Relaxed structures from a DFT study of these cases:
- MoO2Cl2 adsorbed on a full inhibitor layer of hexanethiol (bound by HexSH + OH* → C6H13S* + H2O; 4.5 per nm²) on amorphous Al2O3 with 7.2 OH per nm²
- the reaction [C6H13S]* + MoO2Cl2 → Cl* + [C6H13S]MoO2Cl at a full inhibitor layer of hexanethiol (bound by HexSH + OH* → C6H13S* + H2O; 4.5 per nm²) on amorphous Al2O3 with 7.2 OH per nm²
- the reaction O-H* + MoO2Cl2 → O-MoO2Cl* + HCl at a full inhibitor layer of hexanethiol (bound by HexSH + OH* → C6H13S* + H2O; 4.5 per nm²) on amorphous Al2O3 with 7.2 OH per nm²
- MoO2Cl2 adsorbed on a full inhibitor layer of hexanethiol (bound by HexSH + OH* → C6H13S* + H2O; 4.5 per nm²), less one molecule per cell, on amorphous Al2O3 with 7.2 OH per nm²
- the reaction [C6H13S]* + MoO2Cl2 → Cl* + [C6H13S]MoO2Cl at a full inhibitor layer of hexanethiol (bound by HexSH + OH* → C6H13S* + H2O; 4.5 per nm²), less one molecule per cell, on amorphous Al2O3 with 7.2 OH per nm²
- the reaction O-H* + MoO2Cl2 → O-MoO2Cl* + HCl at a full inhibitor layer of hexanethiol (bound by HexSH + OH* → C6H13S* + H2O; 4.5 per nm²), less one molecule per cell, on amorphous Al2O3 with 7.2 OH per nm²

They can include metastable forms and reference structures, such as a clean host or a free molecule. Learned potentials proposed many of the starting structures, and made any amorphous part.

A slab (Al36C24H62O57S4), relaxed in r2SCAN+rVV10 with the first 52 atoms held:
183
Lattice="10.3634 0 0 -0.0736 10.699 0 0 0 32.5" pbc="T T F"
H 0.559 4.656 6
H 9.607 0.713 6.199
H 5.632 10.403 6.731
O 0.467 5.129 6.829
O 9.748 10.666 6.761
H 9.216 6.821 7.071
O 5.081 10.394 7.52
H 5.85 3.325 7.611
H 1.074 0.032 7.696
O 8.667 6.339 7.703
O 9.895 2.857 7.856
O 7.309 9.059 7.923
O 7.394 1.112 8.008
O 5.21 2.731 8.013
O 2.407 3.369 8.13
Al 9.449 4.684 8.081
Al 1.776 5.05 8.104
O 2.843 6.349 8.106
Al 8.641 10.293 8.097
O 1.708 0.529 8.281
Al 1.059 2.227 8.485
Al 5.694 1.061 8.626
O 7.882 4.029 8.639
O 9.609 8.793 8.656
Al 8.473 2.212 8.85
Al 5.698 9.097 8.78
Al 8.071 7.672 8.858
O 3.776 9.044 9.201
Al 3.864 3.176 9.336
O 0.419 4.942 9.326
O 9.387 0.712 9.424
Al 3.141 7.388 9.432
O 4.031 1.361 9.509
O 6.329 7.542 9.528
Al 2.936 10.63 9.5
O 5.972 10.427 9.972
Al 6.879 4.149 10.114
O 0.801 2.328 10.245
O 5.134 4.168 10.174
Al 10.305 8.272 10.16
O 1.593 7.613 10.329
O 9.011 7.104 10.36
O 7.605 2.534 10.503
O 2.728 4.054 10.619
Al 0.226 0.58 10.739
O 4.096 6.629 10.674
Al 0.954 4.024 10.781
O 1.936 10.629 10.955
O 7.274 5.504 11.122
Al 5.875 6.843 11.183
O 9.971 9.604 11.252
Al 4.009 4.947 11.604
Al 5.905 10.115 11.648
Al 8.892 5.929 11.697
O 10.025 4.512 11.912
Al 1.959 7.226 12.046
Al 8.064 1.872 12.081
O 9.756 1.304 12.225
O 6.44 8.481 12.184
O 6.865 0.654 12.542
O 2.452 5.623 12.55
O 5.221 5.987 12.646
O 4.447 10.513 12.642
O 4.553 3.573 12.737
O 0.286 7.428 12.674
Al 2.581 10.394 12.688
Al 10.088 9.098 12.909
O 2.745 8.511 12.984
O 7.731 3.202 13.184
O 2.36 1.403 13.345
O 8.603 5.951 13.448
O 0.905 10.192 13.536
Al 0.441 1.191 13.712
Al 6.07 3.489 13.744
Al 3.551 2.595 13.826
Al 9.472 4.337 13.78
Al 7.05 8.514 13.929
Al 5.613 0.431 13.972
O 8.833 8.598 14.039
O 0.267 2.911 14.287
Al 2.192 5.297 14.283
Al 5.135 6.233 14.368
O 5.178 2.027 14.499
O 0.476 5.468 14.512
Al 9.797 6.935 14.462
H 1.196 3.25 14.587
Al 2.68 8.176 14.748
O 2.623 3.708 14.762
O 6.766 10.125 14.771
O 6.06 4.796 14.936
O 3.384 6.531 14.88
O 6.132 7.489 14.911
O 9.51 0.887 14.979
O 0.948 7.959 15.299
O 8.679 4.01 15.433
S 3.806 9.86 15.701
Al 8.139 10.676 15.745
Al 9.352 2.465 15.924
Al 7.513 5.219 15.966
O 8.708 6.597 15.97
H 0.636 8.527 16.025
H 1.532 10.599 16.177
H 2.782 1.187 16.398
O 7.797 1.561 16.516
C 2.587 0.131 16.597
H 1.014 4.656 16.589
H 8.512 7.357 16.556
H 7.164 1.925 17.142
S 8.964 9.31 17.3
S 0.391 2.572 17.639
C 0.939 4.333 17.622
H 3.045 3.936 17.865
S 6.516 4.839 17.917
H 0.163 4.945 18.09
C 2.569 10.553 18.09
H 4.772 0.12 18.263
H 2.547 5.568 18.266
H 2.554 9.47 18.267
C 2.256 4.513 18.36
H 1.732 0.267 18.535
H 3.821 1.566 18.597
C 3.858 0.48 18.756
H 7.399 10.378 18.785
H 9.093 0.38 18.936
H 8.132 6.342 18.901
C 8.461 10.144 18.868
H 9.169 4.087 19.188
C 7.553 5.499 19.284
H 0.312 8.645 19.419
H 7.152 2.811 19.849
C 2.167 4.143 19.834
H 1.96 3.069 19.926
C 8.478 4.482 19.935
H 8.176 8.309 19.94
H 6.844 5.897 20.016
C 8.716 9.253 20.071
C 3.94 0.191 20.247
H 4.295 4.043 20.177
H 9.474 1.996 20.335
H 1.299 4.653 20.276
C 10.189 8.977 20.344
H 6.051 0.565 20.394
H 3.912 9.806 20.411
C 7.791 3.296 20.594
C 3.408 4.492 20.642
H 3.572 5.576 20.609
H 0.317 9.915 20.63
H 3.016 0.533 20.732
H 9.081 5.018 20.678
H 5.052 1.946 20.781
C 5.133 0.862 20.915
H 2.101 7.654 20.893
H 8.271 9.743 20.946
H 9.976 6.97 21.037
C 8.788 2.278 21.143
H 8.252 1.365 21.434
H 7.125 3.639 21.395
C 0.03 7.91 21.413
C 1.492 7.701 21.804
H 0.95 1.465 21.964
H 3.215 2.946 22.123
H 10.154 3.667 22.071
C 3.292 4.04 22.093
C 9.615 2.751 22.332
H 1.603 6.728 22.292
H 9.812 8.165 22.308
H 1.926 9.78 22.292
C 5.261 0.531 22.394
H 2.35 4.414 22.51
H 5.354 10.159 22.542
H 5.4 4.099 22.594
C 2.027 8.786 22.731
C 0.254 1.694 22.776
H 4.353 0.801 22.939
H 6.095 1.066 22.854
H 10.114 0.762 23.049
C 4.453 4.498 22.963
H 4.532 5.589 22.962
H 3.084 8.635 22.956
H 8.949 3.011 23.164
H 0.844 2.021 23.634
H 1.48 8.788 23.677
H 4.336 4.173 23.999

A slab (Al36C24Cl2H62MoO59S4), relaxed in r2SCAN+rVV10 with the first 52 atoms held:
188
Lattice="10.3634 0 0 -0.0736 10.699 0 0 0 32.5" pbc="T T F"
H 0.559 4.656 6
H 9.607 0.713 6.199
H 5.632 10.403 6.731
O 0.467 5.129 6.829
O 9.748 10.666 6.761
H 9.216 6.821 7.071
O 5.081 10.394 7.52
H 5.85 3.325 7.611
H 1.074 0.032 7.696
O 8.667 6.339 7.703
O 9.895 2.857 7.856
O 7.309 9.059 7.923
O 7.394 1.112 8.008
O 5.21 2.731 8.013
O 2.407 3.369 8.13
Al 9.449 4.684 8.081
Al 1.776 5.05 8.104
O 2.843 6.349 8.106
Al 8.641 10.293 8.097
O 1.708 0.529 8.281
Al 1.059 2.227 8.485
Al 5.694 1.061 8.626
O 7.882 4.029 8.639
O 9.609 8.793 8.656
Al 8.473 2.212 8.85
Al 5.698 9.097 8.78
Al 8.071 7.672 8.858
O 3.776 9.044 9.201
Al 3.864 3.176 9.336
O 0.419 4.942 9.326
O 9.387 0.712 9.424
Al 3.141 7.388 9.432
O 4.031 1.361 9.509
O 6.329 7.542 9.528
Al 2.936 10.63 9.5
O 5.972 10.427 9.972
Al 6.879 4.149 10.114
O 0.801 2.328 10.245
O 5.134 4.168 10.174
Al 10.305 8.272 10.16
O 1.593 7.613 10.329
O 9.011 7.104 10.36
O 7.605 2.534 10.503
O 2.728 4.054 10.619
Al 0.226 0.58 10.739
O 4.096 6.629 10.674
Al 0.954 4.024 10.781
O 1.936 10.629 10.955
O 7.274 5.504 11.122
Al 5.875 6.843 11.183
O 9.971 9.604 11.252
Al 4.009 4.947 11.604
Al 5.878 10.123 11.642
Al 8.898 5.919 11.697
O 10.014 4.496 11.909
Al 8.068 1.894 12.079
Al 1.954 7.236 12.053
O 9.746 1.301 12.221
O 6.42 8.483 12.171
O 6.838 0.699 12.479
O 2.441 5.624 12.532
O 5.248 6.013 12.659
O 0.279 7.419 12.669
Al 2.561 10.406 12.689
O 4.446 10.522 12.671
O 4.565 3.617 12.779
Al 10.063 9.083 12.916
O 2.737 8.525 13.013
O 7.724 3.221 13.189
O 2.378 1.376 13.393
O 8.575 5.939 13.442
O 0.874 10.187 13.549
Al 0.353 1.159 13.759
Al 3.557 2.595 13.838
Al 6.088 3.548 13.804
Al 9.409 4.304 13.809
Al 5.687 0.499 13.923
Al 7.018 8.547 13.892
O 8.795 8.531 14.021
O 0.224 2.878 14.298
Al 2.154 5.26 14.257
Al 5.104 6.233 14.366
Al 9.783 6.897 14.449
O 5.203 2.056 14.515
O 0.442 5.42 14.499
H 1.136 3.214 14.598
O 6.836 10.162 14.653
O 2.616 3.695 14.765
O 3.368 6.483 14.823
Al 2.678 8.129 14.769
O 5.832 7.729 14.908
O 9.366 0.864 14.955
O 6.087 4.88 15.005
O 0.957 7.918 15.26
O 8.612 3.971 15.461
S 3.961 9.809 15.723
Al 8.103 10.551 15.889
Al 9.222 2.393 15.973
O 8.734 6.565 15.986
H 0.687 8.341 16.104
Al 7.505 5.179 16.2
H 3.03 1.176 16.334
H 1.762 10.57 16.397
O 7.743 1.44 16.623
H 1.066 4.404 16.574
H 8.742 7.311 16.618
C 2.844 0.162 16.698
O 6.697 9.416 16.977
O 6.374 6.593 17.075
Mo 5.576 8.123 17.197
S 9.572 9.415 17.224
H 7.287 1.751 17.417
C 1.021 4.077 17.608
Cl 3.332 7.411 17.648
S 0.298 2.39 17.652
H 3.038 3.357 17.745
H 2.846 5.065 18.039
S 7.018 4.045 18.13
H 0.35 4.768 18.129
C 2.993 0.099 18.202
C 2.398 4.092 18.244
H 5.153 0.189 18.326
H 4.365 1.745 18.488
H 2.801 9.77 18.547
H 2.136 0.657 18.595
C 4.276 0.687 18.764
C 8.99 9.88 18.906
H 7.905 9.989 18.854
H 9.499 0.158 19.134
H 7.961 5.968 19.239
H 1.016 8.596 19.251
Cl 5.738 8.294 19.492
C 7.65 4.98 19.583
H 9.65 4.192 19.651
H 8.965 7.872 19.659
C 2.397 3.873 19.751
H 4.543 3.73 19.924
H 7.999 2.327 20.008
H 2.155 2.828 19.985
C 9.365 8.849 19.954
H 1.593 4.473 20.199
H 6.794 5.124 20.244
H 3.903 5.331 20.207
C 0.498 8.745 20.205
C 4.32 0.529 20.278
C 8.79 4.281 20.316
H 6.46 0.513 20.373
C 3.715 4.267 20.404
H 4.078 10.175 20.528
H 10.348 1.954 20.59
H 0.634 6.654 20.63
H 0.857 9.701 20.605
H 3.482 1.082 20.722
H 5.742 2.068 20.72
H 2.963 7.733 20.689
C 8.436 2.895 20.835
C 5.625 0.995 20.897
H 8.854 9.122 20.887
H 9.088 4.935 21.145
C 0.863 7.598 21.139
C 9.613 2.101 21.391
H 7.657 2.977 21.602
C 2.327 7.607 21.574
H 9.258 1.099 21.668
C 3.733 4.019 21.907
H 2.585 6.631 21.994
H 0.222 7.627 22.031
H 3.663 2.943 22.097
H 5.878 4.125 22.2
H 2.414 9.686 22.234
H 0.401 3.674 22.309
C 5.724 0.693 22.385
H 1.738 1.53 22.41
H 2.831 4.456 22.353
H 5.045 5.662 22.431
C 10.305 2.723 22.597
C 4.967 4.583 22.594
C 2.643 8.685 22.604
H 5.632 10.314 22.563
H 6.648 1.086 22.815
H 4.887 1.13 22.935
H 3.7 8.674 22.878
C 1.004 1.797 23.175
H 9.559 2.961 23.366
H 0.557 0.867 23.537
H 2.061 8.529 23.516
H 4.949 4.406 23.671
H 1.544 2.258 24.004

A slab (Al36C24H62O57S4), relaxed in r2SCAN+rVV10 with the first 52 atoms held:
183
Lattice="10.3634 0 0 -0.0736 10.699 0 0 0 32.5" pbc="T T F"
H 0.559 4.656 6
H 9.607 0.713 6.199
H 5.632 10.403 6.731
O 0.467 5.129 6.829
O 9.748 10.666 6.761
H 9.216 6.821 7.071
O 5.081 10.394 7.52
H 5.85 3.325 7.611
H 1.074 0.032 7.696
O 8.667 6.339 7.703
O 9.895 2.857 7.856
O 7.309 9.059 7.923
O 7.394 1.112 8.008
O 5.21 2.731 8.013
O 2.407 3.369 8.13
Al 9.449 4.684 8.081
Al 1.776 5.05 8.104
O 2.843 6.349 8.106
Al 8.641 10.293 8.097
O 1.708 0.529 8.281
Al 1.059 2.227 8.485
Al 5.694 1.061 8.626
O 7.882 4.029 8.639
O 9.609 8.793 8.656
Al 8.473 2.212 8.85
Al 5.698 9.097 8.78
Al 8.071 7.672 8.858
O 3.776 9.044 9.201
Al 3.864 3.176 9.336
O 0.419 4.942 9.326
O 9.387 0.712 9.424
Al 3.141 7.388 9.432
O 4.031 1.361 9.509
O 6.329 7.542 9.528
Al 2.936 10.63 9.5
O 5.972 10.427 9.972
Al 6.879 4.149 10.114
O 0.801 2.328 10.245
O 5.134 4.168 10.174
Al 10.305 8.272 10.16
O 1.593 7.613 10.329
O 9.011 7.104 10.36
O 7.605 2.534 10.503
O 2.728 4.054 10.619
Al 0.226 0.58 10.739
O 4.096 6.629 10.674
Al 0.954 4.024 10.781
O 1.936 10.629 10.955
O 7.274 5.504 11.122
Al 5.875 6.843 11.183
O 9.971 9.604 11.252
Al 4.009 4.947 11.604
Al 5.898 10.114 11.649
Al 8.893 5.926 11.694
O 10.027 4.508 11.915
Al 1.975 7.223 12.042
Al 8.058 1.865 12.084
O 6.426 8.48 12.194
O 9.751 1.288 12.252
O 6.854 0.652 12.543
O 2.465 5.623 12.554
O 5.219 5.995 12.642
O 4.436 10.516 12.628
O 4.548 3.57 12.735
O 0.301 7.425 12.661
Al 2.576 10.401 12.686
Al 10.098 9.095 12.897
O 2.753 8.517 12.974
O 7.726 3.185 13.193
O 2.345 1.402 13.356
O 8.609 5.951 13.444
O 0.905 10.182 13.556
Al 0.422 1.173 13.758
Al 3.54 2.596 13.821
Al 6.065 3.466 13.752
Al 9.482 4.346 13.786
Al 7.077 8.51 13.927
Al 5.593 0.414 13.974
O 8.847 8.587 14
O 0.246 2.903 14.315
Al 2.21 5.298 14.289
Al 5.148 6.224 14.364
Al 9.822 6.946 14.436
O 5.157 2.012 14.495
O 0.498 5.479 14.501
H 1.175 3.245 14.613
Al 2.684 8.191 14.736
O 2.616 3.705 14.769
O 6.765 10.115 14.759
O 6.044 4.777 14.923
O 3.399 6.551 14.877
O 6.247 7.403 14.914
O 9.536 0.858 15.094
O 0.962 7.981 15.293
O 8.679 4.076 15.423
S 3.853 9.861 15.668
Al 8.136 0.034 15.807
H 0.608 8.71 15.819
Al 9.321 2.52 15.944
Al 7.516 5.35 15.878
O 8.8 6.651 15.952
H 2.771 1.232 16.15
O 7.72 1.674 16.438
H 8.598 7.449 16.493
C 2.809 0.261 16.648
H 1.726 10.547 16.623
H 0.677 4.807 16.691
H 7.091 2.013 17.082
H 5.403 0.539 17.545
S 8.299 9.278 17.459
H 2.929 4.101 17.607
H 4.584 2.101 17.667
S 0.324 2.628 17.69
C 0.793 4.414 17.699
S 6.567 5.108 17.868
H 10.273 10.65 17.907
C 3.326 0.411 18.067
C 4.677 1.113 18.138
H 2.424 5.707 18.104
C 2.202 4.639 18.226
H 0.074 4.933 18.337
C 9.754 9.847 18.437
H 8.595 6.256 18.536
H 0.065 8.989 18.504
H 3.305 10.123 18.537
H 2.581 0.999 18.616
C 7.743 5.833 19.074
H 4.117 6.588 19.388
H 6.084 1.938 19.543
C 5.215 1.266 19.559
H 8.723 3.99 19.559
H 7.232 6.665 19.564
H 6.296 10.154 19.582
H 8.716 0.471 19.686
C 2.352 4.254 19.694
H 2.258 3.166 19.791
C 9.329 10.327 19.815
H 4.51 4.271 19.865
C 8.222 4.81 20.088
H 1.543 9.221 20.118
H 0.753 0.875 20.185
H 4.464 1.772 20.179
H 1.505 4.68 20.244
H 4.689 9.969 20.248
C 5.547 10.647 20.211
H 8.763 9.532 20.314
C 3.642 4.721 20.361
C 3.819 6.239 20.382
H 7.359 4.364 20.596
H 9.971 5.962 20.583
H 2.856 6.717 20.609
C 0.216 0.062 20.689
C 1.118 9.64 21.037
C 9.176 5.416 21.111
H 5.806 6.161 21.245
H 2.863 0.228 21.447
H 10.268 3.592 21.38
H 3.648 4.351 21.394
C 4.858 6.681 21.405
H 5.053 7.754 21.351
H 0.576 8.819 21.525
C 6.164 0.146 21.619
H 10.171 0.492 21.609
H 7.034 0.809 21.613
H 8.65 6.164 21.718
C 2.269 10.094 21.934
C 9.812 4.365 22.012
H 3 9.282 22.012
H 6.395 9.899 22.071
H 5.41 0.599 22.269
H 1.228 5.513 22.374
H 4.528 6.447 22.422
H 9.031 3.858 22.593
H 1.74 3.158 23.048
C 0.503 4.931 22.955
H 1.245 0.677 23.315
C 1.835 10.511 23.335
H 0.031 5.638 23.647
C 1.232 3.844 23.732
H 1.304 9.697 23.836
H 2.77 0.077 23.95
H 0.534 3.254 24.331
H 1.984 4.258 24.407

A slab (Al36C24H62O57S4), relaxed in r2SCAN+rVV10 with the first 52 atoms held:
183
Lattice="10.3634 0 0 -0.0736 10.699 0 0 0 32.5" pbc="T T F"
H 0.559 4.656 6
H 9.607 0.713 6.199
H 5.632 10.403 6.731
O 0.467 5.129 6.829
O 9.748 10.666 6.761
H 9.216 6.821 7.071
O 5.081 10.394 7.52
H 5.85 3.325 7.611
H 1.074 0.032 7.696
O 8.667 6.339 7.703
O 9.895 2.857 7.856
O 7.309 9.059 7.923
O 7.394 1.112 8.008
O 5.21 2.731 8.013
O 2.407 3.369 8.13
Al 9.449 4.684 8.081
Al 1.776 5.05 8.104
O 2.843 6.349 8.106
Al 8.641 10.293 8.097
O 1.708 0.529 8.281
Al 1.059 2.227 8.485
Al 5.694 1.061 8.626
O 7.882 4.029 8.639
O 9.609 8.793 8.656
Al 8.473 2.212 8.85
Al 5.698 9.097 8.78
Al 8.071 7.672 8.858
O 3.776 9.044 9.201
Al 3.864 3.176 9.336
O 0.419 4.942 9.326
O 9.387 0.712 9.424
Al 3.141 7.388 9.432
O 4.031 1.361 9.509
O 6.329 7.542 9.528
Al 2.936 10.63 9.5
O 5.972 10.427 9.972
Al 6.879 4.149 10.114
O 0.801 2.328 10.245
O 5.134 4.168 10.174
Al 10.305 8.272 10.16
O 1.593 7.613 10.329
O 9.011 7.104 10.36
O 7.605 2.534 10.503
O 2.728 4.054 10.619
Al 0.226 0.58 10.739
O 4.096 6.629 10.674
Al 0.954 4.024 10.781
O 1.936 10.629 10.955
O 7.274 5.504 11.122
Al 5.875 6.843 11.183
O 9.971 9.604 11.252
Al 4.009 4.947 11.604
Al 5.899 10.113 11.648
Al 8.894 5.93 11.699
O 10.025 4.504 11.914
Al 1.957 7.225 12.043
Al 8.059 1.869 12.08
O 9.754 1.302 12.24
O 6.431 8.481 12.187
O 6.865 0.646 12.542
O 2.452 5.624 12.546
O 5.218 5.987 12.648
O 4.446 10.517 12.643
O 4.548 3.569 12.73
O 0.278 7.418 12.658
Al 2.579 10.391 12.693
Al 10.082 9.088 12.906
O 2.736 8.51 12.983
O 7.713 3.2 13.173
O 2.351 1.4 13.349
O 8.597 5.938 13.447
O 0.899 10.181 13.542
Al 0.44 1.181 13.729
Al 6.062 3.499 13.742
Al 3.55 2.589 13.817
Al 9.476 4.329 13.775
Al 7.046 8.525 13.934
Al 5.623 0.433 13.974
O 8.824 8.58 14.024
O 0.274 2.902 14.319
Al 2.189 5.302 14.277
Al 5.121 6.252 14.367
O 5.177 2.028 14.497
O 0.473 5.46 14.502
Al 9.788 6.925 14.458
H 1.212 3.249 14.586
O 2.629 3.711 14.75
Al 2.637 8.189 14.751
O 6.786 10.142 14.788
O 6.039 4.807 14.939
O 3.363 6.547 14.884
O 6.105 7.515 14.909
O 9.545 0.881 15.04
O 0.911 7.955 15.294
O 8.667 3.986 15.405
S 3.788 9.888 15.66
Al 8.144 10.688 15.792
Al 9.378 2.48 15.952
Al 7.504 5.179 15.962
O 8.692 6.559 15.956
H 0.527 8.565 15.956
H 1.678 0.045 16.321
H 2.932 1.283 16.383
H 1.283 4.523 16.519
C 2.704 0.244 16.637
O 7.843 1.566 16.58
H 8.597 7.241 16.643
H 7.205 1.965 17.183
S 8.915 9.221 17.287
C 1.035 4.4 17.565
S 0.294 2.726 17.763
H 0.28 5.151 17.814
H 5.039 0.147 17.917
S 6.637 4.727 17.952
C 2.898 0 18.125
H 2.758 5.508 18.147
H 2.997 3.773 18.174
H 10.033 0.429 18.328
H 2.664 9.636 18.33
C 2.277 4.56 18.425
C 4.267 0.442 18.64
H 2.117 0.557 18.652
H 4.286 1.536 18.694
C 9.481 10.226 18.711
H 8.868 4.621 18.889
H 7.592 0.272 19.145
H 8.13 6.222 19.131
C 7.951 5.143 19.166
H 5.777 8.971 19.182
H 10.259 9.625 19.184
H 4.126 8.475 19.455
C 8.377 10.573 19.694
C 1.992 4.558 19.92
C 4.945 9.057 19.889
C 4.549 10.528 19.993
H 9.068 1.863 20.224
H 1.45 3.642 20.186
H 1.313 5.39 20.154
H 8.032 9.656 20.185
H 5.455 0.384 20.441
H 3.83 5.545 20.471
H 7.321 3.642 20.56
H 3.887 3.798 20.601
C 7.53 4.718 20.564
C 8.907 0.904 20.729
H 3.703 10.641 20.685
H 0.663 0.502 20.785
C 3.243 4.67 20.78
H 6.592 5.212 20.837
H 5.672 7.415 21.107
C 5.339 8.449 21.227
H 9.551 4.559 21.291
H 8.093 1.059 21.448
C 10.179 0.533 21.483
C 8.606 5.022 21.602
H 8.792 6.103 21.635
H 6.154 9.011 21.691
H 4.501 8.45 21.929
H 10.015 10.221 21.903
H 0.149 2.534 22.169
C 2.92 4.773 22.265
H 2.292 5.657 22.432
H 2.296 1.306 22.567
C 0.14 1.523 22.593
H 2.311 3.91 22.558
H 8.049 3.445 22.947
H 4.784 5.7 22.864
H 4.77 3.947 23.045
C 8.236 4.525 22.993
C 4.16 4.848 23.145
C 1.469 1.243 23.279
H 9.693 1.513 23.332
H 7.289 4.982 23.305
H 1.485 0.242 23.718
H 10.254 4.372 23.723
C 9.301 4.806 24.046
H 1.667 1.96 24.078
H 9.468 5.887 24.112
H 3.901 4.961 24.199
H 8.799 3.172 25.378
C 8.924 4.257 25.415
H 7.979 4.683 25.76
H 9.684 4.477 26.166

A slab (Al36C24ClH61MoO59S4), relaxed in r2SCAN+rVV10 with the first 52 atoms held:
186
Lattice="10.3634 0 0 -0.0736 10.699 0 0 0 32.5" pbc="T T F"
H 0.559 4.656 6
H 9.607 0.713 6.199
H 5.632 10.403 6.731
O 0.467 5.129 6.829
O 9.748 10.666 6.761
H 9.216 6.821 7.071
O 5.081 10.394 7.52
H 5.85 3.325 7.611
H 1.074 0.032 7.696
O 8.667 6.339 7.703
O 9.895 2.857 7.856
O 7.309 9.059 7.923
O 7.394 1.112 8.008
O 5.21 2.731 8.013
O 2.407 3.369 8.13
Al 9.449 4.684 8.081
Al 1.776 5.05 8.104
O 2.843 6.349 8.106
Al 8.641 10.293 8.097
O 1.708 0.529 8.281
Al 1.059 2.227 8.485
Al 5.694 1.061 8.626
O 7.882 4.029 8.639
O 9.609 8.793 8.656
Al 8.473 2.212 8.85
Al 5.698 9.097 8.78
Al 8.071 7.672 8.858
O 3.776 9.044 9.201
Al 3.864 3.176 9.336
O 0.419 4.942 9.326
O 9.387 0.712 9.424
Al 3.141 7.388 9.432
O 4.031 1.361 9.509
O 6.329 7.542 9.528
Al 2.936 10.63 9.5
O 5.972 10.427 9.972
Al 6.879 4.149 10.114
O 0.801 2.328 10.245
O 5.134 4.168 10.174
Al 10.305 8.272 10.16
O 1.593 7.613 10.329
O 9.011 7.104 10.36
O 7.605 2.534 10.503
O 2.728 4.054 10.619
Al 0.226 0.58 10.739
O 4.096 6.629 10.674
Al 0.954 4.024 10.781
O 1.936 10.629 10.955
O 7.274 5.504 11.122
Al 5.875 6.843 11.183
O 9.971 9.604 11.252
Al 4.009 4.947 11.604
Al 5.924 10.128 11.65
Al 8.892 5.907 11.7
O 10.025 4.509 11.929
Al 1.994 7.232 12.045
Al 8.081 1.887 12.083
O 9.77 1.301 12.247
O 6.439 8.469 12.153
O 6.869 0.685 12.536
O 2.45 5.628 12.572
O 5.251 5.944 12.647
O 4.457 10.526 12.621
O 4.517 3.549 12.708
O 0.331 7.465 12.706
Al 2.61 10.393 12.667
Al 10.111 9.14 12.901
O 2.826 8.504 12.952
O 7.73 3.233 13.185
O 2.358 1.412 13.337
O 8.617 6.005 13.464
O 0.971 10.177 13.503
Al 0.492 1.174 13.717
Al 6.033 3.462 13.676
Al 3.534 2.598 13.837
Al 9.366 4.353 13.902
Al 7.066 8.464 13.881
Al 5.595 0.405 13.991
O 8.844 8.684 14.01
Al 2.172 5.302 14.313
O 0.201 2.881 14.382
Al 5.188 6.181 14.381
Al 9.894 6.985 14.386
O 5.171 2.018 14.475
H 1.137 3.253 14.64
O 0.44 5.436 14.573
Al 2.842 8.163 14.707
O 6.778 10.078 14.692
O 2.576 3.694 14.76
O 3.446 6.484 14.883
O 6.132 7.482 14.885
O 9.656 0.73 15.015
O 5.95 4.671 14.975
O 1.128 7.951 15.242
O 8.554 3.876 15.55
Al 8.205 10.53 15.621
S 3.926 9.864 15.684
Al 9.403 2.34 15.948
O 9.08 7.059 15.998
H 1.652 10.607 16.131
H 0.994 7.823 16.19
Al 7.043 4.359 16.358
O 7.899 1.363 16.466
C 2.682 0.049 16.636
H 2.94 1.111 16.603
H 7.15 1.703 17.027
H 2.272 3.493 17.211
O 7.531 5.568 17.528
S 8.098 9.28 17.54
H 0.981 4.654 17.572
S 5.795 3.067 17.722
Mo 8.713 6.907 17.734
S 0.215 2.372 17.821
C 1.455 3.727 17.894
H 2.489 9.15 18.072
C 2.582 10.244 18.072
O 10.258 6.532 18.302
H 4.714 10.438 18.308
H 9.703 0.182 18.448
H 1.678 10.648 18.541
H 3.855 1.078 18.94
C 8.931 10.181 18.907
C 3.804 10.685 18.868
H 7.487 0.948 19.222
C 1.979 3.849 19.321
H 2.782 4.596 19.305
H 7.492 3.464 19.418
C 6.414 3.641 19.365
H 6.257 4.719 19.415
H 9.5 9.426 19.445
H 2.449 2.896 19.6
H 5.049 8.394 19.552
C 8.022 0.196 19.81
Cl 7.835 7.308 19.929
H 3.373 8.004 19.896
H 0.541 5.217 20.154
H 7.205 10.183 20.183
H 0.083 3.532 20.269
C 4.232 8.58 20.258
C 3.908 10.072 20.26
H 4.621 3.055 20.403
C 0.931 4.217 20.366
H 5.91 1.872 20.483
C 5.705 2.947 20.512
H 9.58 1.466 20.578
H 2.984 10.255 20.824
H 4.7 10.594 20.81
C 8.754 0.862 20.975
H 8.067 1.562 21.456
H 3.44 4.962 21.52
H 9.795 9.791 21.528
H 4.87 7.011 21.623
C 4.638 8.078 21.636
C 1.451 4.172 21.799
H 2.207 6.183 21.755
C 6.144 3.523 21.855
H 7.239 3.592 21.886
H 5.782 4.554 21.947
H 1.831 3.166 22.025
H 5.529 8.604 21.99
C 9.213 10.58 22.015
C 2.54 5.196 22.099
H 3.842 8.24 22.368
H 0.613 4.341 22.485
H 8.368 10.074 22.498
H 0.673 0.99 22.587
H 6.059 1.68 22.959
H 4.563 2.592 22.979
C 5.655 2.698 23.037
C 10.161 0.548 23.076
H 9.137 2.46 23.247
C 2.888 5.259 23.58
H 3.696 5.965 23.777
H 0.106 10.479 23.756
C 9.434 1.62 23.878
H 3.203 4.28 23.95
H 2.021 5.568 24.169
H 8.529 1.216 24.34
C 6.039 3.29 24.386
H 7.128 3.394 24.433
H 5.634 4.304 24.461
H 10.066 2.019 24.673
H 5.957 1.437 25.506
H 4.46 2.365 25.547
C 5.55 2.45 25.556
H 5.843 2.881 26.514
